Relaxed structures from a DFT study of BuOH adsorbed on bare monoclinic WO3(001)

They can include metastable forms and reference structures, such as a clean host or a free molecule. Learned potentials proposed many of the starting structures, and made any amorphous part.

A slab (C4H10O97W32), relaxed in r2SCAN+rVV10 with the first 64 atoms held:
143
Lattice="10.4162 0 0 -0.0416 10.4161 0 0 0 37" pbc="T T F"
O 4.424 1.112 5
O 9.318 1.441 5.007
O 9.612 6.32 5
O 4.089 6.649 5.007
W 4.149 1.048 6.661
W 9.277 1.123 6.662
O 8.126 4.812 6.746
O 2.88 4.854 6.699
W 4.048 6.331 6.662
W 9.336 6.256 6.661
O 2.897 10.02 6.746
O 8.067 10.062 6.699
O 2.665 2.281 6.782
O 5.561 5.127 6.781
O 7.852 7.489 6.782
O 0.332 10.335 6.781
O 7.856 2.3 7.171
O 0.109 2.528 7.24
O 5.28 2.561 7.194
O 0.368 5.108 7.168
O 2.628 7.508 7.171
O 5.297 7.737 7.24
O 0.051 7.769 7.194
O 5.555 10.316 7.168
W 1.564 3.659 7.407
W 6.673 3.763 7.408
W 6.751 8.867 7.407
W 1.444 8.971 7.408
O 9.296 0.739 8.964
O 3.805 1.02 8.976
O 4.067 5.947 8.964
O 8.992 6.228 8.976
O 1.916 3.687 9.095
O 6.723 4.072 9.104
O 7.103 8.895 9.095
O 1.494 9.28 9.104
W 4.215 0.994 10.665
W 9.344 1.102 10.664
O 0.459 2.131 10.727
O 5.624 2.179 10.667
O 8.207 2.538 10.728
O 0.05 4.708 10.725
W 9.402 6.202 10.665
W 4.115 6.31 10.664
O 5.646 7.339 10.727
O 0.395 7.387 10.667
O 2.978 7.746 10.728
O 5.237 9.916 10.725
O 3.039 2.491 11.233
O 5.211 4.751 11.222
O 2.626 5.152 11.223
O 8.226 7.699 11.233
O -0.018 9.959 11.222
O 7.813 10.36 11.223
W 1.601 3.622 11.293
W 6.707 3.693 11.293
O 7.883 5.107 11.284
W 6.788 8.83 11.293
W 1.478 8.902 11.293
O 2.654 10.315 11.284
O 4.554 1.029 12.857
O 9.432 1.367 12.868
O 9.741 6.237 12.857
O 4.203 6.575 12.868
O 6.736 3.248 12.976
O 1.198 3.585 12.987
O 1.508 8.459 12.977
O 6.387 8.79 12.987
W 9.46 0.913 14.547
W 4.152 0.981 14.548
O 3.065 4.712 14.536
W 4.233 6.119 14.546
O 8.248 9.923 14.537
O 2.719 2.121 14.597
O 8.322 4.666 14.608
O 5.744 5.081 14.614
W 9.342 6.185 14.562
O 7.919 7.338 14.628
O 3.095 9.872 14.597
O 0.511 10.287 14.619
O 7.966 2.082 15.111
O 5.29 2.489 15.124
O 0.495 5.116 15.118
O 2.744 7.29 15.116
O 0.077 7.696 15.137
O 5.673 10.332 15.101
O 0.132 2.434 15.187
W 6.817 3.508 15.175
W 1.541 3.606 15.169
O 5.323 7.643 15.185
W 1.596 8.718 15.174
W 6.723 8.824 15.171
O 9.424 0.524 16.715
O 3.833 0.908 16.743
O 4.218 5.725 16.716
O 2.001 3.566 16.847
O 9.048 6.105 16.761
O 6.867 3.879 16.875
O 7.128 8.841 16.862
O 1.682 9.122 16.87
W 4.207 0.945 18.428
W 9.491 0.85 18.408
W 4.277 6.058 18.408
O 0.457 7.316 18.42
O 0.18 4.644 18.507
W 9.446 6.154 18.459
O 0.482 2.016 18.617
O 5.639 2.083 18.581
O 8.313 2.316 18.636
O 5.661 7.254 18.603
O 3.093 7.522 18.638
O 5.331 9.909 18.671
O 8.271 7.567 18.966
O 0.133 9.876 19.022
O 3.086 2.308 19.072
W 1.615 3.56 19.125
O 5.371 4.69 19.062
O 2.812 5.011 19.085
O 8.059 4.96 19.122
W 1.667 8.707 19.107
W 6.824 8.762 19.145
O 7.993 10.239 19.119
W 6.905 3.508 19.152
O 2.828 10.162 19.187
O 9.983 6.206 20.64
O 1.502 8.261 20.747
O 6.877 3.176 20.812
O 1.27 3.531 20.781
O 6.532 8.651 20.809
H 0.174 6.914 20.921
H 9.102 4.528 21.388
C 9.446 5.481 21.782
H 7.501 6.38 21.77
H 9.021 8.268 22.183
H 10.284 5.292 22.456
C 8.338 6.246 22.463
C 8.782 7.597 23.015
H 7.97 5.613 23.279
H 6.791 8.376 23.345
H 9.709 7.466 23.586
C 7.722 8.241 23.897
H 8.044 9.22 24.255
H 7.512 7.617 24.769

A slab (C4H10O97W32), relaxed in r2SCAN+rVV10 with the first 64 atoms held:
143
Lattice="10.4162 0 0 -0.0416 10.4161 0 0 0 37" pbc="T T F"
O 4.424 1.112 5
O 9.318 1.441 5.007
O 9.612 6.32 5
O 4.089 6.649 5.007
W 4.149 1.048 6.661
W 9.277 1.123 6.662
O 8.126 4.812 6.746
O 2.88 4.854 6.699
W 4.048 6.331 6.662
W 9.336 6.256 6.661
O 2.897 10.02 6.746
O 8.067 10.062 6.699
O 2.665 2.281 6.782
O 5.561 5.127 6.781
O 7.852 7.489 6.782
O 0.332 10.335 6.781
O 7.856 2.3 7.171
O 0.109 2.528 7.24
O 5.28 2.561 7.194
O 0.368 5.108 7.168
O 2.628 7.508 7.171
O 5.297 7.737 7.24
O 0.051 7.769 7.194
O 5.555 10.316 7.168
W 1.564 3.659 7.407
W 6.673 3.763 7.408
W 6.751 8.867 7.407
W 1.444 8.971 7.408
O 9.296 0.739 8.964
O 3.805 1.02 8.976
O 4.067 5.947 8.964
O 8.992 6.228 8.976
O 1.916 3.687 9.095
O 6.723 4.072 9.104
O 7.103 8.895 9.095
O 1.494 9.28 9.104
W 4.215 0.994 10.665
W 9.344 1.102 10.664
O 0.459 2.131 10.727
O 5.624 2.179 10.667
O 8.207 2.538 10.728
O 0.05 4.708 10.725
W 9.402 6.202 10.665
W 4.115 6.31 10.664
O 5.646 7.339 10.727
O 0.395 7.387 10.667
O 2.978 7.746 10.728
O 5.237 9.916 10.725
O 3.039 2.491 11.233
O 5.211 4.751 11.222
O 2.626 5.152 11.223
O 8.226 7.699 11.233
O -0.018 9.959 11.222
O 7.813 10.36 11.223
W 1.601 3.622 11.293
W 6.707 3.693 11.293
O 7.883 5.107 11.284
W 6.788 8.83 11.293
W 1.478 8.902 11.293
O 2.654 10.315 11.284
O 4.554 1.029 12.857
O 9.432 1.367 12.868
O 9.741 6.237 12.857
O 4.203 6.575 12.868
O 6.737 3.248 12.976
O 1.196 3.586 12.986
O 1.509 8.459 12.977
O 6.385 8.791 12.987
W 9.46 0.912 14.547
W 4.151 0.984 14.547
O 3.062 4.713 14.532
W 4.234 6.118 14.546
O 8.246 9.924 14.535
O 2.718 2.122 14.59
O 8.321 4.667 14.609
O 5.744 5.08 14.611
W 9.341 6.188 14.562
O 7.918 7.339 14.621
O 3.095 9.873 14.597
O 0.51 10.286 14.616
O 7.967 2.082 15.113
O 5.291 2.489 15.123
O 0.492 5.116 15.123
O 2.745 7.291 15.118
O 0.078 7.696 15.137
O 5.671 10.331 15.106
O 0.132 2.433 15.188
W 6.819 3.508 15.176
W 1.54 3.607 15.167
O 5.324 7.641 15.186
W 1.598 8.718 15.172
W 6.722 8.825 15.171
O 9.424 0.518 16.714
O 3.825 0.919 16.74
O 4.22 5.717 16.714
O 2.007 3.564 16.843
O 9.036 6.118 16.761
O 6.868 3.881 16.875
O 7.134 8.835 16.861
O 1.681 9.126 16.869
W 9.492 0.847 18.406
W 4.206 0.952 18.423
W 4.277 6.054 18.404
O 0.454 7.323 18.411
O 0.184 4.647 18.48
W 9.446 6.158 18.457
O 0.479 2.018 18.607
O 5.636 2.089 18.579
O 8.31 2.31 18.634
O 5.659 7.255 18.596
O 3.092 7.521 18.624
O 5.333 9.915 18.65
O 8.266 7.56 18.988
O 0.137 9.878 19.025
O 3.08 2.309 19.074
W 1.609 3.564 19.117
O 5.377 4.694 19.062
O 2.813 5.011 19.083
O 8.069 4.955 19.127
W 1.673 8.709 19.098
W 6.818 8.764 19.142
O 7.995 10.234 19.118
W 6.909 3.509 19.153
O 2.834 10.161 19.185
O 10.036 6.184 20.624
O 1.512 8.254 20.738
O 6.878 3.174 20.812
O 1.25 3.539 20.77
O 6.499 8.668 20.801
H 0.233 6.898 20.88
H 9.016 4.63 21.461
H 7.532 6.555 21.685
C 9.429 5.579 21.798
H 9.172 8.401 21.849
C 8.365 6.475 22.389
H 10.239 5.369 22.497
C 8.863 7.872 22.759
H 8.019 8.442 23.15
H 7.977 5.968 23.28
H 0.497 7.419 23.369
C 10.005 7.874 23.769
H 10.264 8.892 24.06
H 9.73 7.326 24.674

A slab (C4H10O97W32), relaxed in r2SCAN+rVV10 with the first 64 atoms held:
143
Lattice="10.4162 0 0 -0.0416 10.4161 0 0 0 37" pbc="T T F"
O 4.424 1.112 5
O 9.318 1.441 5.007
O 9.612 6.32 5
O 4.089 6.649 5.007
W 4.149 1.048 6.661
W 9.277 1.123 6.662
O 8.126 4.812 6.746
O 2.88 4.854 6.699
W 4.048 6.331 6.662
W 9.336 6.256 6.661
O 2.897 10.02 6.746
O 8.067 10.062 6.699
O 2.665 2.281 6.782
O 5.561 5.127 6.781
O 7.852 7.489 6.782
O 0.332 10.335 6.781
O 7.856 2.3 7.171
O 0.109 2.528 7.24
O 5.28 2.561 7.194
O 0.368 5.108 7.168
O 2.628 7.508 7.171
O 5.297 7.737 7.24
O 0.051 7.769 7.194
O 5.555 10.316 7.168
W 1.564 3.659 7.407
W 6.673 3.763 7.408
W 6.751 8.867 7.407
W 1.444 8.971 7.408
O 9.296 0.739 8.964
O 3.805 1.02 8.976
O 4.067 5.947 8.964
O 8.992 6.228 8.976
O 1.916 3.687 9.095
O 6.723 4.072 9.104
O 7.103 8.895 9.095
O 1.494 9.28 9.104
W 4.215 0.994 10.665
W 9.344 1.102 10.664
O 0.459 2.131 10.727
O 5.624 2.179 10.667
O 8.207 2.538 10.728
O 0.05 4.708 10.725
W 9.402 6.202 10.665
W 4.115 6.31 10.664
O 5.646 7.339 10.727
O 0.395 7.387 10.667
O 2.978 7.746 10.728
O 5.237 9.916 10.725
O 3.039 2.491 11.233
O 5.211 4.751 11.222
O 2.626 5.152 11.223
O 8.226 7.699 11.233
O -0.018 9.959 11.222
O 7.813 10.36 11.223
W 1.601 3.622 11.293
W 6.707 3.693 11.293
O 7.883 5.107 11.284
W 6.788 8.83 11.293
W 1.478 8.902 11.293
O 2.654 10.315 11.284
O 4.554 1.029 12.857
O 9.432 1.367 12.868
O 9.741 6.237 12.857
O 4.203 6.575 12.868
O 6.739 3.248 12.976
O 1.199 3.586 12.987
O 1.511 8.459 12.977
O 6.387 8.792 12.987
W 9.465 0.912 14.547
W 4.152 0.985 14.548
O 3.066 4.713 14.538
W 4.237 6.118 14.546
O 8.25 9.923 14.54
O 2.719 2.123 14.598
O 8.323 4.667 14.611
O 5.747 5.081 14.612
W 9.342 6.189 14.562
O 7.917 7.34 14.624
O 3.098 9.873 14.598
O 0.515 10.288 14.614
O 7.968 2.08 15.112
O 5.292 2.49 15.121
O 0.495 5.119 15.117
O 2.745 7.289 15.119
O 0.078 7.699 15.134
O 5.674 10.334 15.103
O 0.133 2.436 15.187
W 6.822 3.506 15.175
W 1.541 3.611 15.169
O 5.323 7.645 15.182
W 1.601 8.717 15.172
W 6.723 8.827 15.172
O 9.437 0.52 16.715
O 3.835 0.915 16.742
O 4.23 5.723 16.718
O 1.994 3.577 16.849
O 9.049 6.118 16.76
O 6.871 3.872 16.875
O 7.123 8.837 16.864
O 1.684 9.123 16.869
W 9.508 0.838 18.408
W 4.201 0.96 18.429
W 4.29 6.041 18.412
O 0.466 7.316 18.42
O 0.182 4.667 18.54
W 9.433 6.175 18.462
O 0.489 2.023 18.611
O 5.653 2.07 18.589
O 8.329 2.314 18.648
O 5.666 7.248 18.625
O 3.108 7.528 18.634
O 5.324 9.906 18.678
O 8.27 7.576 18.97
O 0.141 9.875 19.022
O 3.095 2.324 19.058
W 1.606 3.571 19.127
O 5.375 4.674 19.05
O 2.814 5.021 19.091
O 8.055 4.965 19.11
W 1.689 8.695 19.1
W 6.806 8.779 19.149
O 7.992 10.242 19.104
W 6.926 3.496 19.153
O 2.829 10.171 19.184
O 9.93 6.234 20.672
O 1.518 8.252 20.741
O 6.886 3.186 20.816
O 1.286 3.511 20.785
O 6.542 8.675 20.818
H 0.21 6.889 20.875
H 8.342 5.364 21.606
H 8.287 7.137 21.575
C 8.931 6.271 21.736
H 9.41 3.561 22.377
H 0.922 5.113 22.699
C 9.6 6.328 23.09
H 10.166 7.263 23.167
C 9.78 3.799 23.376
C 0.088 5.138 23.406
H 0.035 2.99 23.667
H 8.796 6.396 23.831
H 8.926 3.794 24.058
H 0.527 5.298 24.394

A slab (C4H10O97W32), relaxed in r2SCAN+rVV10 with the first 64 atoms held:
143
Lattice="10.4162 0 0 -0.0416 10.4161 0 0 0 37" pbc="T T F"
O 4.424 1.112 5
O 9.318 1.441 5.007
O 9.612 6.32 5
O 4.089 6.649 5.007
W 4.149 1.048 6.661
W 9.277 1.123 6.662
O 8.126 4.812 6.746
O 2.88 4.854 6.699
W 4.048 6.331 6.662
W 9.336 6.256 6.661
O 2.897 10.02 6.746
O 8.067 10.062 6.699
O 2.665 2.281 6.782
O 5.561 5.127 6.781
O 7.852 7.489 6.782
O 0.332 10.335 6.781
O 7.856 2.3 7.171
O 0.109 2.528 7.24
O 5.28 2.561 7.194
O 0.368 5.108 7.168
O 2.628 7.508 7.171
O 5.297 7.737 7.24
O 0.051 7.769 7.194
O 5.555 10.316 7.168
W 1.564 3.659 7.407
W 6.673 3.763 7.408
W 6.751 8.867 7.407
W 1.444 8.971 7.408
O 9.296 0.739 8.964
O 3.805 1.02 8.976
O 4.067 5.947 8.964
O 8.992 6.228 8.976
O 1.916 3.687 9.095
O 6.723 4.072 9.104
O 7.103 8.895 9.095
O 1.494 9.28 9.104
W 4.215 0.994 10.665
W 9.344 1.102 10.664
O 0.459 2.131 10.727
O 5.624 2.179 10.667
O 8.207 2.538 10.728
O 0.05 4.708 10.725
W 9.402 6.202 10.665
W 4.115 6.31 10.664
O 5.646 7.339 10.727
O 0.395 7.387 10.667
O 2.978 7.746 10.728
O 5.237 9.916 10.725
O 3.039 2.491 11.233
O 5.211 4.751 11.222
O 2.626 5.152 11.223
O 8.226 7.699 11.233
O -0.018 9.959 11.222
O 7.813 10.36 11.223
W 1.601 3.622 11.293
W 6.707 3.693 11.293
O 7.883 5.107 11.284
W 6.788 8.83 11.293
W 1.478 8.902 11.293
O 2.654 10.315 11.284
O 4.554 1.029 12.857
O 9.432 1.367 12.868
O 9.741 6.237 12.857
O 4.203 6.575 12.868
O 6.738 3.248 12.976
O 1.198 3.587 12.987
O 1.51 8.459 12.977
O 6.387 8.792 12.987
W 9.463 0.912 14.547
W 4.152 0.984 14.548
O 3.065 4.714 14.539
W 4.236 6.12 14.547
O 8.248 9.924 14.539
O 2.719 2.123 14.594
O 8.322 4.668 14.611
O 5.745 5.081 14.612
W 9.341 6.189 14.562
O 7.918 7.34 14.624
O 3.096 9.873 14.598
O 0.513 10.287 14.614
O 7.967 2.082 15.113
O 5.291 2.49 15.122
O 0.494 5.118 15.121
O 2.745 7.29 15.119
O 0.079 7.697 15.136
O 5.672 10.334 15.105
O 0.133 2.435 15.187
W 6.82 3.507 15.175
W 1.541 3.61 15.168
O 5.323 7.644 15.183
W 1.599 8.718 15.173
W 6.723 8.827 15.173
O 9.434 0.519 16.712
O 3.826 0.916 16.743
O 4.229 5.728 16.72
O 2.002 3.569 16.846
O 9.043 6.12 16.76
O 6.867 3.878 16.875
O 7.126 8.837 16.864
O 1.683 9.123 16.87
W 9.5 0.844 18.405
W 4.2 0.956 18.428
W 4.284 6.052 18.414
O 0.457 7.322 18.421
O 0.184 4.655 18.5
W 9.438 6.168 18.459
O 0.484 2.021 18.614
O 5.64 2.084 18.579
O 8.318 2.313 18.632
O 5.66 7.257 18.626
O 3.096 7.524 18.638
O 5.329 9.916 18.669
O 8.266 7.568 18.978
O 0.138 9.878 19.021
O 3.085 2.316 19.071
W 6.915 3.5 19.147
W 1.606 3.571 19.122
O 5.379 4.69 19.062
O 2.816 5.014 19.086
O 8.067 4.954 19.112
W 1.677 8.703 19.106
O 7.996 10.241 19.11
W 6.814 8.775 19.153
O 2.83 10.166 19.187
O 9.994 6.197 20.639
O 1.506 8.262 20.747
O 6.883 3.172 20.808
O 1.261 3.541 20.778
O 6.528 8.689 20.818
H 0.164 6.921 20.924
H 7.389 6.173 21.31
H 9.208 4.503 21.458
C 9.368 5.534 21.771
C 8.072 6.2 22.164
H 8.249 7.258 22.387
H 10.098 5.53 22.584
H 5.373 5.931 22.798
H 7.336 4.441 23.154
C 7.42 5.512 23.358
C 6.04 6.086 23.65
H 6.091 7.161 23.835
H 8.063 5.617 24.238
H 5.585 5.611 24.52
